Relaxed structures: P63/m AcCl3(10-10) on P63/mmc WSe2(0001)

2 cells of AcCl3(10-10) on 7 of WSe2(0001), with [1-213] along [5-4-10]; the film is strained by −0.7% and −4.1% in the plane and +3.1% along its normal. The learned potential PET-MAD placed the film on the substrate, for up to three pairs of terminations. DFT then relaxed up to 6 Å on each side of the interface, with the rest of the substrate held and the rest of the film rigid, and the same atoms of each slab alone.

The interface (12 Ac, 36 Cl, 56 Se and 28 W atoms), relaxed in r2SCAN+rVV10:
132
Lattice="-1.6497 8.5719 0 -6.5986 -5.7146 0 0 0 60.48" pbc="T T F"
Se -6.592 -1.912 7.855
Se -3.293 -1.912 7.855
Se -4.942 0.946 7.855
Se -1.643 0.946 7.855
Se -6.592 3.803 7.855
Se -3.293 3.803 7.855
Se -1.643 6.66 7.855
W -6.595 -3.817 9.518
W -4.945 -0.959 9.518
W -1.646 -0.959 9.518
W -6.595 1.898 9.518
W -3.296 1.898 9.518
W -4.945 4.755 9.518
W -1.646 4.755 9.518
Se -6.595 -1.912 11.179
Se -3.296 -1.912 11.179
Se -4.945 0.945 11.179
Se -1.646 0.945 11.179
Se -6.595 3.803 11.179
Se -3.296 3.803 11.179
Se -1.646 6.66 11.179
Se -6.599 -3.81 14.495
Se -4.949 -0.952 14.495
Se -1.65 -0.952 14.495
Se -6.599 1.905 14.495
Se -3.299 1.905 14.495
Se -4.949 4.762 14.495
Se -1.65 4.762 14.495
W -6.599 -1.905 16.161
W -3.299 -1.905 16.161
W -4.949 0.952 16.161
W -1.65 0.952 16.161
W -6.599 3.81 16.161
W -3.299 3.81 16.161
W -1.65 6.667 16.161
Se -6.599 -3.81 17.827
Se -4.949 -0.952 17.827
Se -1.65 -0.952 17.827
Se -6.599 1.905 17.827
Se -3.299 1.905 17.827
Se -4.949 4.762 17.827
Se -1.65 4.762 17.827
Se -6.599 -1.905 21.036
Se -3.299 -1.905 21.036
Se -4.949 0.952 21.036
Se -1.65 0.952 21.036
Se -6.599 3.81 21.036
Se -3.299 3.81 21.036
Se -1.65 6.667 21.036
W -6.599 -3.81 22.703
W -4.949 -0.952 22.703
W -1.65 -0.952 22.703
W -6.599 1.905 22.703
W -3.299 1.905 22.703
W -4.949 4.762 22.703
W -1.65 4.762 22.703
Se -6.599 -1.905 24.369
Se -3.299 -1.905 24.369
Se -4.949 0.952 24.369
Se -1.65 0.952 24.369
Se -6.599 3.81 24.369
Se -3.299 3.81 24.369
Se -1.65 6.667 24.369
Se -6.603 -3.808 27.576
Se -4.95 -0.949 27.575
Se -1.657 -0.941 27.574
Se -6.596 1.913 27.574
Se -3.303 1.91 27.582
Se -4.95 4.766 27.579
Se -1.655 4.77 27.573
W -6.603 -1.904 29.236
W -3.299 -1.904 29.242
W -4.954 0.953 29.245
W -1.652 0.957 29.247
W -6.601 3.816 29.243
W -3.303 3.815 29.246
W -1.654 6.682 29.232
Se -6.599 -3.803 30.91
Se -4.953 -0.963 30.895
Se -1.652 -0.947 30.912
Se -6.607 1.913 30.905
Se -3.306 1.909 30.908
Se -4.951 4.766 30.916
Se -1.647 4.788 30.889
Cl -5.027 0.522 33.886
Cl -1.702 3.297 33.914
Cl -7.067 2.85 35.197
Cl -3.752 5.701 35.183
Ac -7.351 -0.154 35.502
Ac -4.053 2.711 35.513
Cl -5.403 -2.386 35.871
Cl -2.121 0.46 35.879
Cl -5.209 0.702 37.435
Cl -1.9 3.564 37.441
Ac -6.544 -4.418 37.761
Ac -3.243 -1.561 37.767
Cl -5.217 4.052 37.971
Cl -1.918 6.907 37.965
Cl -5.68 -2.079 39.435
Cl -2.381 0.778 39.435
Cl -7.387 3.217 40.582
Cl -4.087 6.074 40.582
Cl -4.566 -0.039 42.043
Cl -1.266 2.818 42.043
Ac -4.886 -2.999 42.249
Ac -1.587 -0.142 42.249
Cl -4.582 3.304 42.645
Cl -1.283 6.161 42.645
Cl -6.013 -5.026 44.162
Cl -2.714 -2.168 44.162
Ac -5.707 1.278 44.559
Ac -2.408 4.135 44.559
Cl -6.029 -1.683 44.765
Cl -2.73 1.174 44.765
Cl -4.856 3.635 46.228
Cl -1.556 6.492 46.228
Cl -4.912 0.36 47.374
Cl -1.613 3.217 47.374
Cl -7.054 2.833 48.726
Cl -3.755 5.69 48.726
Ac -7.383 -0.127 49.012
Ac -4.083 2.73 49.012
Cl -5.398 -2.405 49.284
Cl -2.098 0.452 49.284
Cl -5.224 0.719 50.91
Cl -1.925 3.576 50.91
Ac -6.565 -4.396 51.187
Ac -3.265 -1.538 51.187
Cl -5.218 4.046 51.534
Cl -1.918 6.903 51.534
Cl -5.539 -2.245 52.93
Cl -2.24 0.612 52.93

The strained slab of P63/m AcCl3(10-10) alone (12 Ac and 36 Cl atoms), relaxed in r2SCAN+rVV10:
48
Lattice="-1.6497 8.5719 0 -6.5986 -5.7146 0 0 0 33.6" pbc="T T F"
Cl -5.103 0.58 7.164
Cl -1.804 3.438 7.164
Cl -7.077 2.859 8.632
Cl -3.777 5.717 8.632
Ac -7.361 -0.145 8.882
Ac -4.062 2.712 8.882
Cl -5.428 -2.374 9.264
Cl -2.129 0.483 9.264
Cl -5.213 0.709 10.805
Cl -1.914 3.566 10.805
Ac -6.553 -4.408 11.171
Ac -3.254 -1.551 11.171
Cl -5.226 4.059 11.37
Cl -1.927 6.917 11.37
Cl -5.703 -2.054 12.833
Cl -2.403 0.803 12.833
Cl -7.409 3.242 13.98
Cl -4.109 6.099 13.98
Cl -4.588 -0.014 15.441
Cl -1.288 2.843 15.441
Ac -4.909 -2.974 15.646
Ac -1.609 -0.117 15.646
Cl -4.604 3.329 16.043
Cl -1.305 6.186 16.043
Cl -6.036 -5.001 17.56
Cl -2.736 -2.143 17.56
Ac -5.729 1.303 17.957
Ac -2.43 4.16 17.957
Cl -6.051 -1.658 18.163
Cl -2.752 1.199 18.163
Cl -4.878 3.66 19.626
Cl -1.579 6.517 19.626
Cl -4.934 0.385 20.772
Cl -1.635 3.242 20.772
Cl -7.077 2.858 22.124
Cl -3.777 5.715 22.124
Ac -7.405 -0.102 22.41
Ac -4.106 2.755 22.41
Cl -5.42 -2.38 22.682
Cl -2.121 0.477 22.682
Cl -5.246 0.744 24.308
Cl -1.947 3.601 24.308
Ac -6.587 -4.371 24.585
Ac -3.288 -1.513 24.585
Cl -5.24 4.071 24.932
Cl -1.94 6.928 24.932
Cl -5.561 -2.22 26.328
Cl -2.262 0.637 26.328
